Relaxed structures from a DFT study of an O vacancy in amorphous Ga-Zn oxide (Ga:Zn = 2:1)

They can include metastable forms and reference structures, such as a clean host or a free molecule. Learned potentials proposed many of the starting structures, and made any amorphous part.

A periodic cell (Ga48O95Zn24, charge +2), relaxed in HSE06:
167
Lattice="12.835 0 0 0 12.835 0 0 0 12.835" pbc="T T T"
Ga 4.857 2.43 0.004
Ga 9.088 8.062 0.041
O 1.3 12.542 0.113
Ga 10.844 3.138 0.253
O 3.747 8.312 0.322
O 1.409 9.857 0.298
O 6.614 2.624 0.489
O 9.191 3.718 0.487
O 11.685 12.295 0.588
O 8.855 0.281 0.69
O 9.307 9.845 0.683
Ga 1.913 1.268 0.778
O 10.76 7.199 0.777
Ga 3.234 10.037 0.816
O 5.576 6.022 0.885
O 0.731 6.898 0.918
O 3.463 2.09 1.124
Ga 0.283 11.204 1.121
Ga 7.445 1.209 1.514
O 8.496 7.077 1.543
O 6.062 0.052 1.617
Ga 4.296 7.208 1.606
O 12.038 9.724 1.769
Zn 10.563 0.341 1.946
O 11.083 2.398 1.979
Zn 1.643 5.565 1.979
Ga 6.901 6.541 2.079
Ga 0.163 8.207 2.144
O 0.137 4.495 2.344
Ga 10.281 9.995 2.264
O 1.14 1.493 2.515
Ga 10.098 6.945 2.561
O 5.678 7.907 2.62
O 3.627 10.488 2.563
O 3.261 6.154 2.664
Ga 12.682 2.744 2.845
O 8.074 2.156 2.92
O 4.969 3.77 2.91
O 1.006 11.469 2.86
O 9.948 11.614 2.994
Zn 4.99 12.008 2.968
Zn 3.64 2.351 3.086
Zn 9.571 3.348 3.062
O 11.903 7.178 3.217
Zn 6.737 3.471 3.448
O 7.332 5.396 3.429
O 1.509 8.512 3.39
O 9.683 8.642 3.383
O 10.261 5.234 3.516
Ga 12.118 5.436 3.74
Ga 2.162 10.216 3.684
Ga 0.584 0.15 3.77
O 4.373 0.78 3.902
Ga 4.075 4.982 3.915
O 11.629 0.525 4.002
O 6.155 10.806 4.04
Ga 5.759 9.023 4.074
O 2.639 3.811 4.156
O 12.551 3.1 4.654
Ga 10.253 11.98 4.784
O 7.179 8.041 4.875
Ga 6.906 6.164 5.047
Zn 1.259 7.455 5.043
Ga 8.816 8.939 4.99
O 9.657 3.053 5.118
O 0.486 5.629 5.076
O 5.093 5.895 5.152
O 4.367 8.998 5.243
Ga 5.41 1.312 5.308
O 6.624 2.752 5.289
Ga 1.24 3.929 5.311
O 8.711 10.764 5.309
O 1.32 0.525 5.38
O 2.213 10.596 5.432
Zn 11.244 1.866 5.567
Zn 9.898 4.888 5.622
Ga 7.011 11.357 5.594
Ga 8.232 1.986 5.848
O 9.527 0.56 5.857
O 11.494 11.233 5.92
O 6.846 0.314 5.974
O 8.082 5.472 6.244
Ga 2.891 0.654 6.305
O 2.592 6.696 6.318
Zn 4.356 7.372 6.271
Ga 3.993 10.511 6.289
O 4.291 12.335 6.333
O 4.055 2.121 6.355
O 0.088 8.328 6.415
O 9.652 8.429 6.471
Zn 0.088 12.416 6.682
O 10.924 5.808 6.907
Zn 1.346 9.63 6.975
Zn 11.008 9.682 6.988
O 6.008 10.58 7.016
O 1.672 3.794 7.086
O 11.878 1.117 7.367
Ga 12.208 6.964 7.427
Ga 2.124 5.51 7.576
Zn 10.035 12.831 7.628
O 8.17 2.797 7.66
Zn 5.02 2.992 7.72
Zn 9.466 6.992 7.685
O 5.473 7.523 7.849
Ga 7.712 4.607 7.854
O 3.052 10.133 7.853
Zn 5.834 12.439 7.896
O 2.009 0.499 7.96
O 0.477 11.084 8.143
O 5.92 4.564 8.299
Zn 6.114 9.248 8.432
Zn 1.644 2.356 8.452
O 0.723 6.253 8.531
O 11.195 8.085 8.555
O 10.425 11.075 8.592
Ga 2.343 11.637 8.732
O 7.834 12.552 8.65
O 5.916 1.553 8.771
O 3.384 5.379 8.946
O 8.424 5.947 8.888
Ga 5.128 6.116 8.889
Ga 7.88 1.579 9.078
O 9.927 1.232 9.221
Ga 11.728 1.518 9.189
O 4.215 12.289 9.304
O 3.35 2.582 9.546
Ga 8.752 11.196 9.526
Ga 12.062 11.198 9.521
O 0.09 2.839 9.612
O 7.718 9.697 9.56
Ga 4.52 1.155 9.94
O 12.363 0.029 10.266
Ga 1.172 6.519 10.297
O 5.158 9.371 10.348
Ga 3.329 4.201 10.416
Ga 11.289 8.191 10.353
O 2.089 10.968 10.438
O 5.004 6.471 10.696
Zn 8.23 6.597 10.655
O 2.101 8.034 10.706
O 12.296 9.758 10.696
Zn 4.047 10.943 10.711
O 8.031 2.049 10.869
O 1.681 4.84 11.021
O 12.398 6.891 11.087
O 9.742 7.79 11.146
O 9.484 11.761 11.121
Zn 9.576 0.876 11.232
Zn 3.994 8.05 11.201
Ga 6.812 9.453 11.194
Ga 0.342 3.531 11.298
Ga 1.249 9.598 11.275
O 7.363 4.973 11.467
O 4.896 1.008 11.691
O 4.508 4 11.824
O 11.147 1.814 11.864
Ga 5.719 5.448 12.013
O 7.364 7.913 11.989
Ga 12.553 0.512 12.097
Ga 7.88 3.358 12.136
O 7.004 11.001 12.163
O 0.863 2.143 12.358
O 11.982 4.458 12.395
O 4.102 11.144 12.582
Zn 5.606 12.26 12.722
Ga 12.093 6.283 12.805
Ga 8.694 11.42 12.75

A periodic cell (Ga48O95Zn24, charge +2), relaxed in r2SCAN:
167
Lattice="12.835 0 0 0 12.835 0 0 0 12.835" pbc="T T T"
Ga 4.966 2.192 0.044
O 1.17 12.819 0.022
Ga 9.117 8.016 0.059
Ga 10.926 3.216 0.342
O 1.391 9.97 0.292
O 6.745 2.495 0.367
O 9.231 3.651 0.372
O 3.729 8.287 0.395
O 11.591 12.167 0.537
O 9.019 0.377 0.57
O 2.917 5.503 0.627
O 9.359 9.835 0.64
Ga 1.904 1.431 0.804
O 10.806 7.256 0.849
O 5.613 5.954 0.863
Ga 3.24 9.97 0.909
O 0.654 7.055 1.009
O 3.635 1.749 1.219
Ga 0.256 11.209 1.151
Ga 7.585 1.219 1.494
Ga 4.061 6.856 1.484
O 8.486 7.014 1.527
O 6.236 0.017 1.622
O 12.005 9.827 1.935
Zn 10.676 0.394 2.012
O 11.137 2.493 2.042
Zn 1.571 5.588 1.971
Ga 6.836 6.606 2.071
Ga 0.038 8.24 2.264
Ga 10.207 10.015 2.287
O 1.091 1.705 2.503
Ga 10.09 6.919 2.602
O 5.502 7.832 2.57
O 3.634 10.573 2.626
O 0.046 4.78 2.734
O 1.045 11.675 2.805
O 8.146 2.225 2.891
O 4.996 3.835 2.889
O 9.788 11.678 2.916
Zn 5.039 12.066 2.943
Ga 12.68 3.006 2.967
Zn 3.739 2.335 3.085
Zn 9.617 3.426 3.138
O 3.14 6.333 3.089
O 1.543 8.675 3.252
Zn 6.773 3.512 3.419
O 9.53 8.669 3.357
O 10.216 5.275 3.543
O 7.245 5.468 3.48
O 11.807 7.329 3.451
Ga 0.561 0.359 3.731
Ga 2.107 10.364 3.677
O 11.568 0.549 3.917
O 4.466 0.786 3.923
Ga 5.585 9.042 3.926
Ga 4.071 4.957 3.981
O 6.112 10.8 4.02
O 2.74 3.655 4.201
Ga 12.107 5.733 4.31
Zn 2.082 7.326 4.509
Ga 10.085 12.039 4.699
O 12.652 3.037 4.825
O 6.989 8.102 4.891
Ga 8.652 8.955 4.952
Ga 6.755 6.227 5.073
O 4.214 9.049 5.149
O 9.676 3.107 5.187
O 0.986 5.736 5.172
O 6.655 2.739 5.252
O 4.958 5.894 5.329
O 8.617 10.782 5.328
O 1.242 0.483 5.417
Ga 5.385 1.371 5.369
Ga 1.365 3.885 5.356
Zn 9.631 5.008 5.529
O 1.934 10.572 5.474
Zn 11.26 1.875 5.644
Ga 6.894 11.333 5.617
O 9.46 0.602 5.794
Ga 8.259 2.058 5.879
O 11.307 11.294 5.867
O 6.681 0.254 6.129
O 11.293 5.78 6.055
Zn 0.328 11.698 6.206
O 7.943 5.55 6.299
Ga 3.825 10.491 6.268
O 4.018 2.089 6.443
O 2.502 7.433 6.414
Zn 4.438 7.532 6.385
O 9.496 8.373 6.429
O 3.974 12.309 6.415
Ga 2.699 0.785 6.506
O 12.542 8.561 6.613
Zn 10.93 9.634 6.834
Zn 1.459 9.126 7.014
O 5.852 10.584 7.036
O 1.87 4.04 7.105
Ga 1.91 5.905 7.239
Ga 11.941 6.977 7.285
O 11.729 1.061 7.42
Zn 10.244 12.655 7.467
O 8.115 2.861 7.698
Zn 8.975 7.269 7.821
Zn 5.462 12.436 7.784
Ga 7.485 4.65 7.884
O 3.032 9.984 7.865
Zn 4.747 2.99 7.957
O 5.477 7.509 7.974
O 0.505 10.979 8.052
O 1.806 0.478 8.154
O 5.7 4.588 8.312
O 0.494 6.342 8.365
Zn 5.925 9.31 8.517
O 10.477 10.85 8.529
O 8.607 0.001 8.634
O 10.785 7.586 8.594
Ga 2.275 11.488 8.726
Ga 0.118 1.091 8.752
O 5.928 1.3 8.797
O 2.982 5.849 8.81
O 8.23 5.972 8.919
Ga 7.745 1.581 9.014
Zn 2.042 3.581 9.005
Ga 4.81 6.101 8.96
O 4.067 12.211 9.321
Ga 12.106 10.978 9.415
O 3.576 2.583 9.473
O 7.699 9.863 9.516
Ga 8.903 11.231 9.522
O 0.363 2.684 9.628
Ga 4.431 1.083 9.979
Ga 1.379 6.481 10.039
O 12.378 12.698 10.145
Ga 11.283 7.911 10.295
O 5.152 9.41 10.419
O 1.986 10.91 10.468
O 12.265 9.548 10.592
O 8.394 2.13 10.672
Zn 8.119 6.566 10.719
O 2.156 8.022 10.693
O 1.596 4.746 10.785
O 4.893 6.395 10.777
Zn 3.938 10.937 10.815
O 12.562 6.817 11.034
O 9.678 11.859 11.104
O 9.776 7.556 11.215
Ga 6.853 9.514 11.177
Ga 0.208 3.424 11.286
Zn 4.021 8.028 11.316
Ga 1.203 9.475 11.297
O 7.269 4.892 11.389
Zn 9.674 0.95 11.455
O 5.006 0.828 11.666
O 11.503 1.911 11.906
Ga 12.413 0.251 11.967
Ga 7.931 3.337 12.018
O 4.515 3.753 11.967
Ga 5.613 5.276 12.016
O 7.39 7.977 11.975
O 7.149 11.074 12.108
Ga 2.763 4.272 12.182
O 1.539 2.868 12.524
O 12.044 4.5 12.47
O 4.112 11.109 12.676
Ga 8.848 11.434 12.719
Ga 12.156 6.38 12.785
Zn 5.678 12.142 12.779

A periodic cell (Ga48O95Zn24, charge +2), relaxed in HSE06:
167
Lattice="12.835 0 0 0 12.835 0 0 0 12.835" pbc="T T T"
O 1.176 0.001 0.022
Ga 4.963 2.194 0.037
Ga 9.116 8.022 0.06
O 6.745 2.48 0.346
Ga 10.932 3.211 0.332
O 9.241 3.643 0.343
O 1.391 9.982 0.281
O 3.727 8.29 0.405
O 11.607 12.174 0.536
O 9.013 0.367 0.577
O 2.914 5.511 0.625
O 9.359 9.838 0.643
Ga 1.905 1.443 0.805
O 10.791 7.237 0.847
O 5.613 5.965 0.861
Ga 3.238 9.976 0.901
O 0.634 7.05 1.012
O 3.63 1.771 1.214
Ga 0.253 11.204 1.151
Ga 7.581 1.22 1.488
Ga 4.061 6.859 1.484
O 8.479 7.038 1.536
O 6.234 0.019 1.62
O 11.998 9.818 1.919
Zn 10.68 0.387 2.014
O 11.147 2.506 2.035
Zn 1.569 5.599 1.971
Ga 6.834 6.611 2.071
Ga 0.031 8.239 2.263
Ga 10.207 10.011 2.288
O 1.088 1.706 2.501
Ga 10.085 6.92 2.6
O 5.504 7.833 2.573
O 3.607 10.59 2.614
O 0.054 4.776 2.746
O 1.019 11.671 2.81
O 8.145 2.243 2.865
O 4.998 3.839 2.898
O 9.807 11.671 2.926
Zn 5.04 12.067 2.947
Ga 12.683 3.006 2.971
Zn 3.747 2.339 3.088
Zn 9.63 3.422 3.133
O 3.146 6.332 3.087
O 1.529 8.676 3.254
Zn 6.773 3.514 3.424
O 11.8 7.33 3.442
O 9.537 8.671 3.364
O 10.215 5.282 3.543
O 7.244 5.473 3.474
Ga 0.556 0.364 3.728
Ga 2.092 10.364 3.667
O 11.568 0.56 3.916
O 4.475 0.791 3.926
Ga 5.592 9.032 3.933
Ga 4.075 4.961 3.981
O 6.104 10.789 4.021
O 2.752 3.665 4.219
Ga 12.103 5.743 4.304
Zn 2.08 7.322 4.504
Ga 10.069 12.04 4.707
O 12.675 3.027 4.826
O 6.999 8.096 4.886
Ga 8.656 8.957 4.952
Ga 6.765 6.224 5.067
O 6.67 2.711 5.246
O 9.69 3.107 5.185
O 0.976 5.744 5.162
O 4.222 9.045 5.152
O 4.971 5.896 5.318
O 8.6 10.781 5.316
O 1.246 0.464 5.409
Ga 5.39 1.36 5.374
Ga 1.367 3.907 5.354
Zn 9.642 5.006 5.529
O 1.931 10.555 5.464
Zn 11.275 1.875 5.647
Ga 6.878 11.32 5.619
O 9.447 0.603 5.794
Ga 8.277 2.074 5.882
O 11.295 11.306 5.872
O 6.656 0.229 6.14
O 11.298 5.791 6.053
Zn 0.328 11.683 6.2
O 7.945 5.54 6.293
Ga 3.817 10.482 6.266
O 2.505 7.422 6.411
Zn 4.443 7.523 6.382
O 9.487 8.389 6.438
O 3.956 12.294 6.409
Ga 2.696 0.775 6.501
O 4.025 2.067 6.452
O 12.537 8.564 6.637
Zn 10.928 9.641 6.839
Zn 1.463 9.117 7.006
O 5.841 10.572 7.035
O 1.87 4.057 7.102
Ga 1.923 5.91 7.258
Ga 11.949 6.975 7.291
O 11.719 1.081 7.437
Zn 10.243 12.663 7.468
O 8.111 2.864 7.698
Zn 8.988 7.27 7.829
Zn 5.447 12.432 7.776
Ga 7.485 4.655 7.882
O 3.022 9.99 7.86
Zn 4.757 2.98 7.965
O 5.469 7.505 7.98
O 1.797 0.479 8.146
O 0.5 10.991 8.053
O 5.702 4.592 8.304
O 0.504 6.351 8.369
Zn 5.923 9.305 8.521
O 10.481 10.856 8.543
O 8.614 0.005 8.643
O 10.793 7.566 8.601
Ga 2.269 11.492 8.719
Ga 0.116 1.089 8.758
O 5.933 1.297 8.807
O 2.988 5.857 8.819
O 8.229 5.97 8.916
Ga 7.747 1.581 9.012
Zn 2.039 3.569 9.001
Ga 4.815 6.097 8.965
O 4.059 12.218 9.316
Ga 12.111 10.98 9.418
O 3.577 2.577 9.47
O 7.698 9.878 9.522
Ga 8.907 11.237 9.525
O 0.363 2.68 9.635
Ga 4.433 1.081 9.977
Ga 1.381 6.482 10.045
O 12.385 12.695 10.151
Ga 11.287 7.907 10.297
O 5.156 9.406 10.424
O 1.983 10.902 10.455
O 12.271 9.542 10.582
O 8.393 2.129 10.666
Zn 8.139 6.548 10.727
O 2.153 8.019 10.704
O 1.602 4.747 10.785
O 4.897 6.389 10.779
Zn 3.934 10.933 10.801
O 12.563 6.817 11.038
O 9.664 11.861 11.11
O 9.787 7.554 11.223
Ga 6.855 9.517 11.177
Ga 0.218 3.435 11.284
Zn 4.024 8.022 11.323
Ga 1.204 9.476 11.292
O 7.266 4.889 11.4
Zn 9.672 0.952 11.461
O 4.989 0.83 11.667
O 11.502 1.901 11.908
Ga 12.425 0.256 11.969
Ga 7.931 3.331 12.01
O 4.511 3.76 11.977
Ga 5.613 5.277 12.02
O 7.406 7.985 11.963
O 7.146 11.066 12.118
Ga 2.762 4.278 12.188
O 1.537 2.88 12.527
O 12.042 4.498 12.46
O 4.119 11.095 12.662
Ga 8.84 11.432 12.72
Ga 12.145 6.377 12.782
Zn 5.674 12.141 12.779

A periodic cell (Ga48O95Zn24, charge +2), relaxed in r2SCAN:
167
Lattice="12.835 0 0 0 12.835 0 0 0 12.835" pbc="T T T"
Ga 9.161 7.98 0.043
Ga 4.98 2.225 0.053
O 6.767 2.454 0.346
Ga 10.919 3.227 0.319
O 3.826 8.347 0.325
O 1.365 9.992 0.275
O 9.218 3.656 0.406
O 2.959 5.619 0.53
O 9.039 0.31 0.597
O 9.349 9.812 0.63
O 11.856 12.285 0.585
Ga 1.913 1.619 0.74
O 5.659 5.947 0.833
O 10.86 7.334 0.918
Ga 3.251 9.971 0.868
O 0.647 7.059 0.975
O 3.636 1.802 1.221
Ga 0.175 11.038 1.25
Ga 4.113 6.895 1.403
Ga 7.568 1.146 1.459
O 8.528 6.95 1.492
O 6.181 12.809 1.473
Zn 1.603 5.574 1.861
Zn 10.682 0.398 1.982
O 11.162 2.51 2.03
Ga 6.874 6.582 2.046
O 11.934 9.753 2.008
Ga 12.83 8.159 2.28
Ga 10.123 9.963 2.306
O 1.062 1.66 2.416
O 5.548 7.819 2.532
Ga 10.092 6.878 2.619
O 3.678 10.505 2.601
O 0.108 4.771 2.704
O 1.084 11.605 2.782
Zn 5.072 12.015 2.839
O 8.164 2.142 2.858
Ga 12.713 3.001 2.947
O 5.053 3.744 2.853
O 9.812 11.653 2.9
O 3.194 6.3 3.008
Zn 3.78 2.25 3.099
Zn 9.622 3.383 3.084
O 1.533 8.629 3.215
Zn 6.846 3.489 3.354
O 9.488 8.609 3.373
O 10.244 5.222 3.522
O 7.274 5.443 3.455
O 11.798 7.294 3.509
Ga 0.57 0.315 3.66
Ga 2.169 10.289 3.657
O 11.583 0.54 3.892
O 4.468 0.666 3.941
Ga 4.128 4.923 3.881
Ga 5.623 9.023 3.887
O 6.173 10.773 3.936
O 2.798 3.62 4.145
Ga 12.143 5.677 4.298
Zn 2.123 7.239 4.411
Ga 10.096 12.021 4.679
O 12.754 3.007 4.814
O 6.999 8.062 4.891
Ga 8.661 8.911 4.991
Ga 6.778 6.182 5.06
O 4.258 9.05 5.11
O 6.714 2.727 5.204
O 9.713 3.083 5.155
O 1.014 5.694 5.151
O 1.317 0.355 5.31
Ga 5.437 1.401 5.287
Ga 1.464 3.884 5.338
O 4.978 5.839 5.269
O 8.622 10.742 5.33
Zn 9.665 4.984 5.511
O 1.996 10.466 5.459
Zn 11.292 1.882 5.59
Ga 6.897 11.302 5.551
O 9.397 0.546 5.748
O 11.329 11.276 5.841
Ga 8.308 2.059 5.874
O 11.328 5.751 6.037
O 6.584 0.189 6.092
Zn 0.381 11.598 6.098
O 7.968 5.49 6.275
O 2.564 7.393 6.289
Zn 4.502 7.507 6.323
Ga 3.824 10.41 6.323
O 4.062 1.978 6.391
Ga 2.601 0.833 6.544
O 9.525 8.362 6.465
O 12.55 8.595 6.758
Zn 1.522 8.992 6.95
Zn 10.925 9.657 6.915
O 2.214 4.083 7.039
O 5.777 10.599 6.966
O 3.601 12.166 6.988
Ga 2.028 5.926 7.246
Ga 11.965 6.936 7.284
O 11.535 1.213 7.403
Zn 10.268 12.619 7.423
O 8.052 2.785 7.697
Zn 4.362 3.367 7.652
Zn 5.462 12.458 7.708
Zn 8.943 7.215 7.806
O 5.63 7.521 7.847
Ga 7.45 4.59 7.856
O 3.074 9.719 7.908
O 1.6 1.34 7.985
O 0.707 11.339 7.988
O 5.645 4.655 8.178
O 0.558 6.301 8.311
Zn 5.958 9.325 8.476
O 10.697 10.877 8.55
O 10.762 7.413 8.594
O 8.699 12.778 8.636
Ga 12.751 1.233 8.72
Ga 2.465 11.283 8.725
Zn 1.911 3.157 8.839
O 3.082 6.129 8.772
O 5.99 0.973 8.929
O 8.183 5.917 8.895
Ga 4.915 6.212 8.937
Ga 7.762 1.475 9.024
O 3.697 2.804 9.407
Ga 12.404 11.029 9.45
O 7.884 9.817 9.455
Ga 9.086 11.182 9.517
O 0.16 2.824 9.682
O 3.499 12.483 9.664
Ga 4.426 1.233 9.905
Ga 1.504 6.53 9.967
O 12.292 12.813 10.098
Ga 11.293 7.85 10.25
O 5.283 9.416 10.294
O 1.514 10.894 10.388
O 12.19 9.492 10.56
O 8.388 2.075 10.676
O 1.686 4.82 10.706
Zn 8.209 6.494 10.705
O 2.212 8.071 10.697
O 4.96 6.464 10.756
O 12.663 6.862 11.008
Ga 6.926 9.496 11.066
Zn 4.106 8.212 11.198
O 9.712 11.813 11.154
Ga 0.262 3.678 11.26
O 9.919 7.304 11.302
Ga 1.097 9.35 11.328
Zn 9.699 0.905 11.44
O 7.308 4.852 11.355
Zn 2.757 12.1 11.437
O 4.844 0.895 11.653
Ga 12.47 0.352 11.908
O 7.511 7.978 11.896
O 11.397 1.873 11.956
Ga 7.957 3.304 12.014
O 4.571 3.792 11.965
Ga 5.671 5.317 11.965
Ga 2.847 4.384 12.086
O 7.111 11.036 12.078
O 1.404 0.321 12.413
O 11.962 4.574 12.426
O 1.514 3.127 12.597
O 3.913 11.244 12.644
Zn 5.595 12.11 12.561
Ga 12.12 6.441 12.733
Ga 8.783 11.4 12.708

A periodic cell (Ga48O95Zn24, charge +2), relaxed in HSE06:
167
Lattice="12.835 0 0 0 12.835 0 0 0 12.835" pbc="T T T"
Ga 4.978 2.227 0.036
Ga 9.161 7.981 0.045
O 6.765 2.44 0.325
Ga 10.921 3.222 0.302
O 3.823 8.353 0.339
O 1.361 10.001 0.27
O 9.225 3.655 0.371
O 2.965 5.624 0.544
O 9.03 0.296 0.604
O 9.348 9.811 0.636
O 11.872 12.287 0.581
Ga 1.913 1.633 0.735
O 5.662 5.962 0.829
O 10.847 7.312 0.915
Ga 3.246 9.977 0.867
O 0.63 7.052 0.981
O 3.634 1.824 1.207
Ga 0.168 11.03 1.252
Ga 4.116 6.9 1.409
Ga 7.564 1.147 1.452
O 8.521 6.973 1.503
O 6.183 12.807 1.476
Zn 1.603 5.585 1.87
Zn 10.688 0.389 1.978
O 11.167 2.522 2.018
Ga 6.872 6.586 2.049
O 11.926 9.74 1.986
Ga 12.826 8.157 2.281
Ga 10.121 9.957 2.308
O 1.059 1.661 2.408
O 5.551 7.819 2.54
Ga 10.087 6.878 2.617
O 3.649 10.524 2.595
O 0.112 4.764 2.715
O 8.16 2.163 2.832
O 1.054 11.599 2.791
Zn 5.072 12.018 2.846
Ga 12.712 2.999 2.945
O 5.054 3.76 2.859
O 9.835 11.645 2.909
O 3.2 6.307 3.013
Zn 3.787 2.266 3.088
Zn 9.636 3.377 3.083
O 1.517 8.632 3.224
Zn 6.842 3.493 3.36
O 9.496 8.609 3.381
O 10.243 5.228 3.525
O 7.276 5.448 3.453
O 11.79 7.294 3.5
Ga 0.568 0.323 3.658
Ga 2.152 10.293 3.654
O 11.587 0.552 3.888
O 4.477 0.685 3.929
Ga 4.13 4.932 3.886
Ga 5.628 9.012 3.899
O 6.161 10.763 3.941
O 2.808 3.632 4.156
Ga 12.136 5.684 4.292
Zn 2.118 7.237 4.412
Ga 10.087 12.022 4.685
O 12.771 2.996 4.808
O 7.01 8.057 4.89
Ga 8.666 8.912 4.993
O 1.001 5.701 5.137
Ga 6.789 6.18 5.057
O 4.267 9.048 5.121
O 6.723 2.703 5.199
O 9.721 3.08 5.155
O 1.326 0.342 5.3
Ga 5.437 1.393 5.288
Ga 1.461 3.902 5.326
O 4.993 5.842 5.264
O 8.609 10.742 5.317
Zn 9.675 4.98 5.514
O 1.998 10.457 5.456
Zn 11.305 1.886 5.595
Ga 6.886 11.29 5.552
O 9.386 0.545 5.746
O 11.322 11.29 5.846
Ga 8.319 2.068 5.876
O 11.332 5.759 6.038
O 6.565 0.17 6.087
Zn 0.384 11.596 6.102
O 7.971 5.481 6.272
O 2.564 7.376 6.291
Zn 4.503 7.498 6.324
Ga 3.822 10.405 6.328
O 4.064 1.967 6.395
Ga 2.599 0.826 6.542
O 9.517 8.378 6.474
O 12.549 8.594 6.766
Zn 1.527 8.983 6.933
Zn 10.93 9.662 6.916
O 2.193 4.09 7.031
O 5.774 10.591 6.969
O 3.598 12.161 6.98
Ga 2.035 5.921 7.263
Ga 11.974 6.935 7.288
O 11.522 1.231 7.418
Zn 10.264 12.629 7.424
O 8.047 2.786 7.696
Zn 4.394 3.341 7.67
Zn 5.456 12.454 7.7
Zn 8.964 7.218 7.817
Ga 7.458 4.595 7.857
O 5.62 7.515 7.856
O 3.066 9.723 7.905
O 1.58 1.331 7.968
O 0.704 11.333 7.993
O 5.656 4.655 8.183
O 0.567 6.312 8.317
Zn 5.962 9.317 8.483
O 10.777 7.411 8.599
O 10.695 10.883 8.556
O 8.697 12.779 8.64
Ga 12.742 1.241 8.728
Ga 2.456 11.276 8.728
Zn 1.913 3.136 8.81
O 3.085 6.126 8.78
O 5.987 0.972 8.925
O 8.203 5.908 8.893
Ga 4.916 6.206 8.943
Ga 7.758 1.473 9.019
O 3.692 2.781 9.4
Ga 12.4 11.032 9.449
O 7.882 9.828 9.461
Ga 9.085 11.186 9.516
O 0.174 2.824 9.692
O 3.489 12.48 9.656
Ga 4.427 1.217 9.903
Ga 1.508 6.539 9.973
O 12.297 12.813 10.099
Ga 11.301 7.851 10.254
O 5.291 9.404 10.303
O 1.511 10.896 10.387
O 12.196 9.492 10.553
O 8.38 2.071 10.667
O 1.695 4.841 10.723
Zn 8.233 6.474 10.712
O 2.208 8.077 10.702
O 4.957 6.458 10.758
O 12.665 6.868 11.016
Ga 6.93 9.493 11.068
Zn 4.106 8.207 11.208
O 9.694 11.811 11.156
Ga 0.281 3.7 11.254
O 9.93 7.31 11.306
Ga 1.095 9.357 11.326
Zn 9.686 0.902 11.446
O 7.303 4.849 11.36
Zn 2.751 12.102 11.436
O 4.843 0.892 11.647
Ga 12.474 0.357 11.905
O 7.53 7.978 11.885
O 11.383 1.856 11.959
Ga 7.953 3.299 12.001
O 4.567 3.801 11.968
Ga 5.671 5.321 11.969
Ga 2.849 4.397 12.1
O 7.108 11.023 12.089
O 1.406 0.349 12.399
O 11.963 4.569 12.415
O 1.516 3.142 12.598
O 3.907 11.239 12.637
Zn 5.591 12.103 12.569
Ga 12.111 6.435 12.732
Ga 8.776 11.393 12.71
